Relaxed crystal structures

TaMo2C2 (P63/mmc), relaxed in r2SCAN:
{"group": "P6_3/mmc", "cell": {"a": 2.929, "c": 16.252}, "sites": [["Ta", "2c", "1/3", "2/3", 0.25], ["Mo", "4f", "1/3", "2/3", 0.0752], ["C", "4f", "1/3", "2/3", 0.6568]]}

TaMo2C2 (Pbcn), relaxed in r2SCAN:
{"group": "Pbcn", "cell": {"a": 14.918, "b": 6.065, "c": 5.272}, "sites": [["Ta", "8d", 0.0861, 0.3705, 0.5858], ["Mo", "8d", 0.0875, 0.8826, 0.5838], ["Mo", "8d", 0.2519, 0.3811, 0.2469], ["C", "4c", 0, 0.3738, 0.25], ["C", "4c", 0, 0.8789, 0.25], ["C", "8d", 0.1739, 0.3732, 0.9188]]}

TaMo2C2 (Cmcm), relaxed in r2SCAN:
{"group": "Cmcm", "cell": {"a": 4.367, "b": 12.662, "c": 4.348}, "sites": [["Ta", "4c", 0, 0.746, 0.25], ["Mo", "4c", 0, 0.072, 0.25], ["Mo", "4c", 0, 0.4212, 0.25], ["C", "4c", 0, 0.2443, 0.25], ["C", "4c", 0, 0.5832, 0.25]]}

TaMo2C2 (P21/c), relaxed in r2SCAN:
{"group": "P2_1/c", "cell": {"a": 29.294, "b": 6.154, "c": 5.308, "beta": 93.23}, "sites": [["Ta", "4e", -0.0007, 0.1256, 0.2493], ["Ta", "4e", 0.0893, 0.1231, 0.9454], ["Ta", "4e", 0.0902, 0.626, 0.9435], ["Ta", "4e", 0.1783, 0.1217, 0.6421], ["Mo", "4e", 0.177, 0.6292, 0.6378], ["Mo", "4e", 0.2608, 0.1256, 0.3275], ["Mo", "4e", 0.2594, 0.6322, 0.332], ["Mo", "4e", 0.3396, 0.1277, 0.6997], ["Mo", "4e", 0.3417, 0.6308, 0.7017], ["Mo", "4e", 0.4197, 0.1283, 0.3874], ["Mo", "4e", 0.4193, 0.6249, 0.3794], ["Mo", "4e", 0.4991, 0.1306, 0.7446], ["C", "4e", 0.0452, 0.1253, 0.5958], ["C", "4e", 0.0456, 0.625, 0.5996], ["C", "4e", 0.1352, 0.1262, 0.2901], ["C", "4e", 0.1347, 0.6247, 0.2948], ["C", "4e", 0.2229, 0.1236, 0.9872], ["C", "4e", 0.3004, 0.6271, 0.0164], ["C", "4e", 0.3795, 0.1256, 0.0428], ["C", "4e", 0.4586, 0.6279, 0.0604]]}

TaMo2C2 (C2/m), relaxed in r2SCAN:
{"group": "C2/m", "cell": {"a": 9.586, "b": 4.347, "c": 6.089, "beta": 108.09}, "sites": [["Ta", "4i", 0.3381, 0, 0.1697], ["Mo", "2a", 0, 0, 0], ["Mo", "2c", 0, 0, 0.5], ["Mo", "4i", 0.3307, 0, 0.6624], ["C", "2b", 0, 0.5, 0], ["C", "2d", 0, 0.5, 0.5], ["C", "4i", 0.1665, 0, 0.8302]]}

TaMo2C2 (Pnma), relaxed in r2SCAN:
{"group": "Pnma", "cell": {"a": 14.895, "b": 3.046, "c": 5.261}, "sites": [["Ta", "4c", 0.4144, 0.25, 0.5863], ["Mo", "4c", 0.0868, 0.25, 0.5781], ["Mo", "4c", 0.2503, 0.25, 0.2615], ["C", "4c", -0.0045, 0.25, 0.2537], ["C", "4c", 0.1728, 0.25, 0.9178]]}

TaMo2C2 (Pnma), relaxed in r2SCAN:
{"group": "Pnma", "cell": {"a": 29.268, "b": 3.067, "c": 5.317}, "sites": [["Ta", "4c", -0.0007, 0.25, 0.2502], ["Ta", "4c", 0.412, 0.25, 0.9194], ["Mo", "4c", 0.0881, 0.25, 0.915], ["Mo", "4c", 0.1696, 0.25, 0.5983], ["Mo", "4c", 0.33, 0.25, 0.5875], ["Mo", "4c", 0.2518, 0.25, 0.9044], ["C", "4c", 0.0437, 0.25, 0.5829], ["C", "4c", 0.454, 0.25, 0.5825], ["C", "4c", 0.1331, 0.25, 0.2525], ["C", "4c", 0.2893, 0.25, 0.2506]]}

TaMo2C2 (Pnma), relaxed in r2SCAN:
{"group": "Pnma", "cell": {"a": 58.207, "b": 3.074, "c": 5.332}, "sites": [["Ta", "4c", 0.0001, 0.25, 0.2524], ["Ta", "4c", 0.0448, 0.25, 0.9188], ["Ta", "4c", 0.4548, 0.25, 0.9188], ["Ta", "4c", 0.4108, 0.25, 0.5833], ["Mo", "4c", 0.0891, 0.25, 0.5797], ["Mo", "4c", 0.1302, 0.25, 0.2642], ["Mo", "4c", 0.3696, 0.25, 0.2541], ["Mo", "4c", 0.1716, 0.25, 0.5685], ["Mo", "4c", 0.33, 0.25, 0.5702], ["Mo", "4c", 0.2096, 0.25, 0.2591], ["Mo", "4c", 0.289, 0.25, 0.2596], ["Mo", "4c", 0.2506, 0.25, 0.5708], ["C", "4c", 0.0228, 0.25, 0.5836], ["C", "4c", 0.4773, 0.25, 0.5833], ["C", "4c", 0.0672, 0.25, 0.2491], ["C", "4c", 0.4317, 0.25, 0.2488], ["C", "4c", 0.1119, 0.25, 0.9173], ["C", "4c", 0.3493, 0.25, 0.9158], ["C", "4c", 0.1903, 0.25, 0.9147], ["C", "4c", 0.2698, 0.25, 0.9153]]}

TaMo2C2 (Cmc21), relaxed in r2SCAN:
{"group": "Cmc2_1", "cell": {"a": 9.172, "b": 5.299, "c": 14.757}, "sites": [["Mo", "4a", 0, 0.0053, 0], ["Mo", "8b", 0.3302, -0.0069, 0.0005], ["C", "8b", 0.3323, 0.6639, 0.0816], ["Ta", "4a", 0, 0.3258, 0.1698], ["Ta", "8b", 0.3302, 0.336, 0.1714], ["C", "4a", 0, 0.0055, 0.2585], ["C", "8b", 0.3331, -0.0047, 0.2588], ["Mo", "4a", 0, 0.6681, 0.34], ["Mo", "8b", 0.3331, 0.6642, 0.3404], ["C", "4a", 0, 0.3361, 0.4318]]}

TaMo2C2 (C2/m), no spin, relaxed in r2SCAN:
{"group": "C2/m", "cell": {"a": 5.288, "b": 9.146, "c": 10.058, "beta": 100.5}, "sites": [["C", "2a", 0, 0, 0], ["C", "4g", 0, 0.3308, 0], ["Mo", "4i", 0.7009, 0, 0.1383], ["Ta", "8j", 0.7114, 0.3353, 0.1308], ["C", "8j", 0.419, 0.3339, 0.2647], ["Mo", "4i", 0.1191, 0, 0.3803], ["Mo", "8j", 0.1215, 0.3358, 0.3763], ["C", "2d", 0, 0.5, 0.5]]}

TaMo2C2 (P63cm), relaxed in r2SCAN:
{"group": "P6_3cm", "cell": {"a": 5.314, "c": 29.291}, "sites": [["Mo", "6c", 0.3344, 0, 0], ["C", "4b", "1/3", "2/3", 0.0386], ["Ta", "6c", 0.6686, 0, 0.0836], ["C", "6c", 0.3368, 0, 0.1287], ["Ta", "2a", 0, 0, 0.174], ["Ta", "4b", "1/3", "2/3", 0.1734], ["C", "6c", 0.6699, 0, 0.2185], ["Mo", "6c", 0.3371, 0, 0.259], ["C", "2a", 0, 0, 0.3043], ["Mo", "6c", 0.664, 0, 0.3388], ["C", "4b", "1/3", "2/3", 0.38], ["Mo", "6c", 0.3339, 0, 0.4194], ["C", "2a", 0, 0, 0.4602]]}

TaMo2C2 (P-3m1), relaxed in r2SCAN:
{"group": "P-3m1", "cell": {"a": 3.044, "c": 7.391}, "sites": [["Ta", "1a", 0, 0, 0], ["Mo", "2d", "1/3", "2/3", 0.3419], ["C", "2d", "1/3", "2/3", 0.8197]]}

TaNb2C2 (P-3m1), no spin, relaxed in r2SCAN:
{"group": "P-3m1", "cell": {"a": 3.148, "c": 7.555}, "sites": [["Ta", "1a", 0, 0, 0], ["Nb", "2d", "1/3", "2/3", 0.3292], ["C", "2d", "1/3", "2/3", 0.8269]]}

TaNb2C2 (R-3m), no spin, relaxed in r2SCAN:
{"group": "R-3m", "cell": {"a": 3.152, "c": 22.476}, "sites": [["Ta", "3a", 0, 0, 0], ["Nb", "6c", 0, 0, 0.2216], ["C", "6c", 0, 0, 0.3914]]}
